Relaxed structures: AlAs/Al0.25Ga0.75As0.5P0.5 on Al0.75Ga0.25As(110)

Each layer is strained to the substrate's lattice, and an alloy is one quasirandom cell.

Bulk Al0.25Ga0.75As0.5P0.5, strained in its (110) plane (4 Al, 8 As, 12 Ga and 8 P atoms), relaxed in r2SCAN+rVV10:
32
Lattice="8.0073 0 0 0 11.324 0 0 0 7.7658" pbc="T T T"
Ga 3.959 0.041 0.975
P 2.016 4.232 0.983
P 5.991 4.227 0.986
Ga 4.005 5.599 1.019
Ga 8.005 5.555 0.975
P 2.017 9.948 0.988
As 5.993 9.941 0.988
Al 0.049 11.318 1.02
P 0.014 1.451 2.894
P 3.992 1.451 2.899
Ga 2.005 2.825 2.91
Ga 6.004 2.778 2.865
As 0.013 7.067 2.897
P 3.986 7.059 2.896
Ga 5.948 8.43 2.91
Al 2.055 8.484 2.863
Ga 0 0.042 4.802
P 2.019 4.233 4.84
As 5.991 4.234 4.84
Ga 0.051 5.601 4.85
Ga 3.955 5.647 4.802
As 2.017 9.944 4.839
As 5.99 9.94 4.838
Ga 4.004 0.086 4.852
As 0.012 1.453 6.811
P 3.987 1.451 6.81
Ga 5.952 2.819 6.843
Al 2.05 2.866 6.795
As 0.02 7.063 6.811
As 3.986 7.063 6.808
Al 2.007 8.534 6.847
Ga 6.003 8.475 6.797

A superlattice of the two layers (40 Al, 48 As, 24 Ga and 16 P atoms), relaxed in r2SCAN:
128
Lattice="8.0073 0 0 0 11.324 0 0 0 31.5598" pbc="T T T"
Al 0 0.012 1.015
Al 4.002 0.045 0.968
As 2.009 4.24 1.009
As 5.998 4.243 1.034
Al 0.001 5.654 1.03
Al 4.003 5.665 1.03
As 2.01 9.933 1.029
As 5.996 9.931 1.023
As 4.005 1.42 3.005
As 8.006 1.422 3.024
Al 2.003 2.835 3.018
Al 6.004 2.836 3.034
As 4.005 7.088 3.026
As 8.006 7.088 3.022
Al 2.004 8.506 3.026
Al 6.003 8.509 3.023
Al 0.001 0.009 5.027
Al 4.004 0.008 5.015
As 2.002 4.255 5.02
As 6.006 4.258 5.031
Al 0.001 5.674 5.025
Al 4.004 5.672 5.027
As 2.002 9.917 5.03
As 6.006 9.919 5.027
As 0.001 1.426 7.028
As 4.004 1.424 7.02
Al 2.003 2.842 7.025
Al 6.006 2.841 7.031
As 0.001 7.087 7.027
As 4.004 7.086 7.03
Al 2.003 8.503 7.032
Al 6.006 8.502 7.026
Al 0.001 0.011 9.031
Al 4.004 0.012 9.027
As 2.003 4.253 9.032
As 6.005 4.254 9.035
Al 0.001 5.669 9.027
Al 4.004 5.67 9.032
As 2.003 9.919 9.034
As 6.006 9.921 9.024
As 0 1.424 11.035
As 4.004 1.423 11.034
Al 2.002 2.839 11.037
Al 6.006 2.84 11.039
As 0 7.09 11.022
As 4.004 7.09 11.031
Al 2.002 8.505 11.038
Al 6.006 8.506 11.024
Al 0.001 0.016 13.042
Al 4.003 0.009 13.04
As 2.001 4.256 13.039
As 6.006 4.257 13.043
Al 0.003 5.675 13.021
Al 4.001 5.673 13.032
As 2.001 9.915 13.048
As 6.007 9.916 13.029
As 0.006 1.433 15.049
As 3.997 1.435 15.04
As 0.008 7.072 15.031
As 3.995 7.07 15.044
Al 6.003 8.482 15.021
Al 2.002 2.863 15.061
Al 6.004 2.854 15.06
Al 2.004 8.516 15.068
P 2.008 4.233 17.002
P 5.998 4.233 16.984
Ga 4.003 5.594 17.02
Ga 8.006 5.563 16.981
P 2.009 9.924 16.99
As 6.001 9.926 16.992
Al 0.05 11.307 17.033
Ga 3.958 11.321 17.033
P 0.015 1.442 18.903
P 3.991 1.442 18.924
Ga 2.004 2.817 18.924
Ga 6.004 2.771 18.866
P 3.984 7.048 18.902
As 0.016 7.058 18.911
Ga 5.952 8.415 18.916
Al 2.052 8.473 18.87
Ga -0.001 0.032 20.812
As 5.99 4.222 20.846
Ga 3.954 5.636 20.812
As 2.018 9.934 20.847
As 5.989 9.928 20.847
Ga 4.003 0.077 20.873
P 2.019 4.221 20.855
Ga 0.051 5.588 20.861
As 0.012 1.441 22.823
P 3.987 1.441 22.83
Al 2.049 2.854 22.81
As 0.019 7.053 22.825
As 3.985 7.054 22.819
Ga 6.003 8.466 22.811
Ga 5.952 2.809 22.852
Al 2.005 8.525 22.855
Ga 3.959 0.029 24.758
P 2.015 4.223 24.76
P 5.991 4.217 24.761
Ga 8.005 5.547 24.761
Ga 4.005 5.589 24.796
P 2.015 9.936 24.764
As 5.994 9.929 24.773
Al 0.049 11.309 24.799
Ga 6.004 2.77 26.643
Al 2.054 8.474 26.64
P 0.014 1.442 26.673
P 3.991 1.444 26.678
Ga 2.005 2.817 26.686
P 3.984 7.047 26.677
As 0.015 7.055 26.69
Ga 5.948 8.417 26.699
Ga 8.006 0.028 28.579
Ga 4.004 0.077 28.627
P 2.019 4.223 28.618
As 5.99 4.226 28.616
Ga 0.048 5.59 28.648
Ga 3.956 5.638 28.589
As 2.018 9.939 28.609
As 5.989 9.934 28.625
As 0.009 1.438 30.583
P 3.994 1.436 30.587
Al 2.05 2.834 30.553
Ga 5.955 2.799 30.603
As 0.013 7.073 30.604
As 3.992 7.073 30.586
Al 2.003 8.512 30.599
Ga 6.005 8.488 30.596
